Relaxed surfaces of VGe2 (P6222)

Miller indices refer to the conventional cell with roughly a = 4.7 Å, c = 6.5 Å. A slab's termination, or an adsorbate's site, needn't be the most stable one. Unless it was free, the lattice is the bulk crystal's, which may come from another functional.

A (11-21) slab (30 Ge and 15 V atoms), relaxed in PBEsol:
45
Lattice="8.09 0 0 3.9083 7.0833 0 0 0 24.2367" pbc="T T F"
Ge 6.344 4.609 7.254
Ge 4.919 6.952 7.293
Ge 5.828 0.473 7.489
Ge 3.406 4.901 7.501
V 7.784 2.221 7.602
Ge 2.264 2.024 7.757
V 4.729 2.751 7.801
Ge 8.86 4.431 7.953
V 7.416 6.755 8.148
Ge 7.727 0.542 9.451
Ge 6.382 3.009 9.601
V 5.002 5.347 9.578
Ge 3.199 3.482 9.801
V 9.896 5.799 9.807
Ge 4.651 1.132 9.887
Ge 2.14 0.538 10.184
V 8.829 2.829 10.216
Ge 7.462 5.208 10.253
Ge 3.572 6.118 11.722
V 6.37 1.382 11.784
Ge 4.943 3.741 11.773
V 3.211 1.897 12.118
Ge 9.917 4.241 12.118
Ge 8.502 6.638 12.118
Ge 0.759 1.271 12.464
Ge 7.43 3.62 12.515
V 6.043 5.966 12.452
V 3.588 4.511 14.021
Ge 10.256 6.858 13.984
Ge 4.918 2.178 14.053
Ge 3.184 0.266 14.35
Ge 1.829 2.673 14.436
V 8.563 5.012 14.43
Ge 4.613 6.741 14.636
V 7.415 1.995 14.659
Ge 6.123 4.371 14.786
V 5.015 0.562 16.089
Ge 10.261 5.258 16.283
V 1.729 0.98 16.435
Ge 3.557 2.787 16.48
V 4.626 5.133 16.635
Ge 8.576 3.177 16.736
Ge 7.101 6.001 16.748
Ge 6.049 2.843 16.943
Ge 7.412 0.463 16.983

A (11-20) slab (60 Ge and 30 V atoms), relaxed in PBEsol:
90
Lattice="8.2255 0 0 0 13.0988 0 0 0 26.4325" pbc="T T F"
Ge 1.522 0.246 7.25
Ge 6.703 12.853 7.25
V 4.113 0 7.435
Ge 4.766 2.219 8.208
Ge 3.459 10.88 8.208
Ge 7.633 2.121 8.346
Ge 0.592 10.977 8.346
Ge 3.525 4.406 8.438
Ge 4.701 8.693 8.438
Ge 0.746 4.428 8.475
Ge 7.48 8.671 8.475
V 2.088 2.259 8.637
V 6.137 10.84 8.637
V 6.242 4.169 8.773
V 1.983 8.93 8.773
Ge 2.541 6.525 9.389
Ge 5.684 6.574 9.389
V 0 0 9.619
Ge 5.487 0.073 9.611
Ge 2.738 13.025 9.611
V 0 6.549 9.695
Ge 0.706 2.181 10.814
Ge 3.486 2.171 10.78
V 6.217 2.255 10.776
Ge 4.782 4.428 10.819
Ge 3.443 8.671 10.819
V 2.009 10.844 10.776
Ge 4.74 10.928 10.78
Ge 7.52 10.918 10.814
V 2.104 4.353 10.892
Ge 7.633 4.374 10.895
Ge 0.593 8.725 10.895
V 6.121 8.746 10.892
V 4.113 0 12.041
Ge 6.837 0.002 12.017
V 4.113 6.549 12.029
Ge 6.81 6.542 11.985
Ge 1.415 6.556 11.985
Ge 1.389 13.096 12.017
V 2.083 2.192 13.199
Ge 4.827 2.171 13.178
Ge 7.581 2.187 13.207
Ge 3.468 4.362 13.226
V 6.196 4.357 13.234
V 2.03 8.742 13.234
Ge 4.758 8.737 13.226
Ge 0.645 10.911 13.207
Ge 3.398 10.928 13.178
V 6.143 10.906 13.199
Ge 0.715 4.379 13.255
Ge 7.511 8.72 13.255
V 0 0 14.404
Ge 2.698 0.007 14.448
V 0 6.549 14.392
Ge 2.724 6.547 14.416
Ge 5.502 6.552 14.416
Ge 5.528 13.092 14.448
Ge 3.52 2.176 15.538
V 6.217 2.197 15.54
V 2.008 10.902 15.54
Ge 4.706 10.923 15.538
Ge 0.67 2.121 15.614
Ge 4.818 4.368 15.618
Ge 3.407 8.731 15.618
Ge 7.556 10.978 15.614
V 2.104 4.294 15.656
Ge 7.598 4.379 15.652
Ge 0.627 8.72 15.652
V 6.122 8.804 15.656
V 4.113 0 16.738
Ge 1.375 6.476 16.822
V 4.113 6.549 16.814
Ge 6.851 6.623 16.822
Ge 6.654 0.024 17.043
Ge 1.571 13.075 17.043
V 2.13 2.38 17.66
V 6.096 10.718 17.66
V 6.201 4.291 17.796
V 2.024 8.808 17.796
Ge 4.859 2.122 17.958
Ge 7.638 2.144 17.995
Ge 0.588 10.955 17.995
Ge 3.367 10.977 17.958
Ge 3.521 4.428 18.087
Ge 4.705 8.671 18.087
Ge 0.653 4.33 18.225
Ge 7.572 8.768 18.225
V 0 6.549 18.997
Ge 5.635 6.304 19.183
Ge 2.59 6.795 19.183

A (0001) slab (12 Ge and 6 V atoms), relaxed in PBEsol:
18
Lattice="4.749 0 0 -2.3745 4.1128 0 0 0 25.4757" pbc="T T F"
Ge 3.516 0.792 7.129
Ge -1.142 3.321 7.129
V 1.187 2.056 7.43
Ge 1.184 0.639 9.424
Ge 1.191 3.474 9.424
V -1.187 2.056 9.505
V 2.375 0 11.647
Ge 0.013 1.374 11.641
Ge 2.361 2.739 11.641
Ge 3.553 0.675 13.835
V 1.187 2.056 13.829
Ge -1.178 3.437 13.835
V -1.187 2.056 15.97
Ge 1.145 0.705 16.052
Ge 1.229 3.407 16.052
V 2.375 0 18.045
Ge -0.07 1.464 18.347
Ge 2.444 2.649 18.347

A (10-10) slab (36 Ge and 18 V atoms), relaxed in PBEsol with the first 22 atoms held:
54
Lattice="6.5494 0 0 0 9.498 0 0 0 26.8983" pbc="T T F"
Ge 0 1.186 11.393
Ge 2.183 3.563 11.393
Ge 0 5.935 11.393
Ge 2.183 8.313 11.393
V 4.366 2.375 12.077
V 4.366 7.124 12.077
Ge 2.183 1.186 12.762
Ge 0 3.563 12.762
Ge 2.183 5.935 12.762
Ge 0 8.313 12.762
Ge 4.366 0 13.446
Ge 4.366 4.749 13.446
V 0 1.187 14.134
V 2.183 3.562 14.134
V 0 5.936 14.134
V 2.183 8.311 14.134
Ge 4.366 2.375 14.821
Ge 4.366 7.124 14.821
Ge 2.183 1.189 15.506
Ge 0 3.56 15.506
Ge 2.183 5.938 15.506
Ge 0 8.309 15.506
Ge 2.409 1.256 7.319
Ge 2.409 6.005 7.319
V 4.324 0.024 8.289
V 4.324 4.773 8.289
Ge 0.137 0.828 8.45
Ge 0.137 5.577 8.45
Ge 2.061 3.575 8.572
Ge 2.061 8.324 8.572
Ge 4.413 2.383 9.211
Ge 4.413 7.132 9.211
V 2.189 1.156 10.063
V 6.536 3.574 10.095
V 2.189 5.905 10.063
V 6.536 8.323 10.095
Ge 4.359 0.012 10.778
Ge 4.359 4.761 10.778
V 4.348 4.738 16.148
V 4.348 9.487 16.148
Ge 6.488 1.195 16.827
Ge 6.488 5.944 16.827
Ge 2.197 3.538 17.078
Ge 2.197 8.287 17.078
Ge 4.359 2.346 17.674
Ge 4.359 7.095 17.674
V 2.19 1.109 18.086
V 2.19 5.858 18.086
V 6.472 3.626 18.169
V 6.472 8.376 18.169
Ge 4.293 4.729 18.956
Ge 4.293 9.478 18.956
Ge 0.122 1.293 19.406
Ge 0.122 6.042 19.406
